Relaxed structures from a DFT study of CHCHCHC adsorbed on N/Ti-terminated TiN(100)

They can include metastable forms and reference structures, such as a clean host or a free molecule. Learned potentials proposed many of the starting structures, and made any amorphous part.

A slab (C4H3N48Ti48), relaxed in rev-vdW-DF2 with the first 48 atoms held:
103
Lattice="10.7848 0 0 -4.148 9.9552 0 0 0 22.5" pbc="T T F"
N 0.01 0 6
Ti 2.084 0.415 6
N 4.158 0.83 6
Ti 6.232 1.244 6
N 8.306 1.659 6
Ti -0.405 2.074 6
N 1.669 2.489 6
Ti 3.743 2.904 6
N 5.817 3.318 6
Ti 7.891 3.733 6
N -0.82 4.148 6
Ti 1.254 4.563 6
N 3.328 4.978 6
Ti 5.402 5.392 6
N 7.476 5.807 6
Ti -1.234 6.222 6
N 0.84 6.637 6
Ti 2.914 7.052 6
N 4.988 7.466 6
Ti 7.062 7.881 6
N -1.649 8.296 6
Ti 0.425 8.711 6
N 2.499 9.126 6
Ti 4.573 9.54 6
Ti 0.01 0 8.115
N 2.084 0.415 8.115
Ti 4.158 0.83 8.115
N 6.232 1.244 8.115
Ti 8.306 1.659 8.115
N -0.405 2.074 8.115
Ti 1.669 2.489 8.115
N 3.743 2.904 8.115
Ti 5.817 3.318 8.115
N 7.891 3.733 8.115
Ti -0.82 4.148 8.115
N 1.254 4.563 8.115
Ti 3.328 4.978 8.115
N 5.402 5.392 8.115
Ti 7.476 5.807 8.115
N -1.234 6.222 8.115
Ti 0.84 6.637 8.115
N 2.914 7.052 8.115
Ti 4.988 7.466 8.115
N 7.062 7.881 8.115
Ti -1.649 8.296 8.115
N 0.425 8.711 8.115
Ti 2.499 9.126 8.115
N 4.573 9.54 8.115
N 0.009 0.003 10.238
Ti 2.083 0.421 10.216
N 4.162 0.83 10.237
Ti 6.236 1.25 10.21
N 8.306 1.658 10.238
Ti -0.406 2.087 10.231
Ti 3.737 2.941 10.233
N 5.817 3.317 10.237
Ti 7.884 3.73 10.197
Ti 5.37 5.38 10.211
N 7.471 5.81 10.235
Ti -1.211 6.212 10.223
Ti 2.902 7.009 10.241
N 4.984 7.465 10.243
Ti 7.06 7.888 10.209
N -1.651 8.294 10.236
Ti 0.424 8.69 10.22
N 2.499 9.118 10.242
Ti 4.574 9.543 10.213
N 1.673 2.491 10.254
N -0.814 4.151 10.261
Ti 1.274 4.575 10.27
N 3.322 4.976 10.255
N 0.841 6.634 10.261
Ti 4.183 0.812 12.223
Ti 8.302 1.641 12.233
Ti 1.707 2.393 12.246
Ti 5.833 3.293 12.23
Ti 7.465 5.827 12.214
Ti 4.989 7.486 12.237
Ti -1.67 8.307 12.225
Ti 2.509 9.127 12.229
Ti 6.632 9.945 12.23
Ti -0.92 4.136 12.319
N -1.281 6.257 12.315
Ti 0.81 6.716 12.304
N 2.085 0.407 12.391
N 6.237 1.238 12.377
N -0.404 2.064 12.377
N 3.766 2.871 12.362
N 7.887 3.729 12.389
N 5.441 5.394 12.357
N 2.911 7.075 12.354
N 7.055 7.885 12.377
N 0.423 8.716 12.392
N 4.571 9.539 12.384
N 1.326 4.54 12.472
Ti 3.471 4.992 12.464
C 0.565 4.762 13.627
C 3.469 5.177 14.567
C 0.994 5.302 14.828
H 4.417 5.239 15.125
C 2.35 5.421 15.307
H 0.198 5.495 15.554
H 2.425 5.693 16.371

A slab (C4H3N48Ti48), relaxed in rev-vdW-DF2 with the first 48 atoms held:
103
Lattice="10.7848 0 0 -4.148 9.9552 0 0 0 22.5" pbc="T T F"
N 0.01 0 6
Ti 2.084 0.415 6
N 4.158 0.83 6
Ti 6.232 1.244 6
N 8.306 1.659 6
Ti -0.405 2.074 6
N 1.669 2.489 6
Ti 3.743 2.904 6
N 5.817 3.318 6
Ti 7.891 3.733 6
N -0.82 4.148 6
Ti 1.254 4.563 6
N 3.328 4.978 6
Ti 5.402 5.392 6
N 7.476 5.807 6
Ti -1.234 6.222 6
N 0.84 6.637 6
Ti 2.914 7.052 6
N 4.988 7.466 6
Ti 7.062 7.881 6
N -1.649 8.296 6
Ti 0.425 8.711 6
N 2.499 9.126 6
Ti 4.573 9.54 6
Ti 0.01 0 8.115
N 2.084 0.415 8.115
Ti 4.158 0.83 8.115
N 6.232 1.244 8.115
Ti 8.306 1.659 8.115
N -0.405 2.074 8.115
Ti 1.669 2.489 8.115
N 3.743 2.904 8.115
Ti 5.817 3.318 8.115
N 7.891 3.733 8.115
Ti -0.82 4.148 8.115
N 1.254 4.563 8.115
Ti 3.328 4.978 8.115
N 5.402 5.392 8.115
Ti 7.476 5.807 8.115
N -1.234 6.222 8.115
Ti 0.84 6.637 8.115
N 2.914 7.052 8.115
Ti 4.988 7.466 8.115
N 7.062 7.881 8.115
Ti -1.649 8.296 8.115
N 0.425 8.711 8.115
Ti 2.499 9.126 8.115
N 4.573 9.54 8.115
Ti 2.069 0.407 10.229
N 4.162 0.831 10.234
Ti 6.255 1.237 10.214
Ti -0.415 2.06 10.224
N 1.673 2.496 10.231
Ti 3.749 2.902 10.193
N 5.819 3.312 10.235
Ti 7.892 3.743 10.206
N -0.817 4.153 10.234
Ti 1.255 4.571 10.194
N 3.325 4.971 10.232
Ti 5.401 5.401 10.233
N 7.476 5.812 10.23
Ti -1.249 6.236 10.218
N 0.835 6.636 10.237
Ti 2.923 7.057 10.232
Ti 7.046 7.881 10.202
N -1.658 8.296 10.242
Ti 0.418 8.708 10.23
N 2.498 9.126 10.247
Ti 4.588 9.545 10.241
N 8.304 1.657 10.264
N 4.986 7.469 10.252
N -4.135 9.949 10.256
Ti 4.148 0.849 12.222
Ti 1.693 2.522 12.216
Ti 5.796 3.316 12.225
Ti -0.797 4.151 12.221
Ti 3.31 4.945 12.222
Ti 7.504 5.708 12.223
Ti 0.846 6.62 12.229
Ti -1.557 8.315 12.239
Ti 2.396 9.111 12.239
Ti 0.087 0.167 12.276
Ti 8.278 1.747 12.327
N -0.372 2.135 12.342
Ti 4.903 7.304 12.265
N 2.094 0.432 12.401
N 6.225 1.235 12.368
N 3.744 2.901 12.37
N 7.892 3.728 12.406
N 1.254 4.569 12.372
N 5.399 5.345 12.382
N -1.247 6.235 12.389
N 2.9 7.034 12.399
N 0.418 8.712 12.402
N 4.587 9.448 12.413
N 7.067 7.923 12.61
C 8.906 0.192 13.612
C 6.683 7.527 13.895
H 7.079 6.56 14.297
C 5.42 9.592 14.699
C 5.959 8.256 14.827
H 9.558 0.226 15.622
H 5.905 7.803 15.824
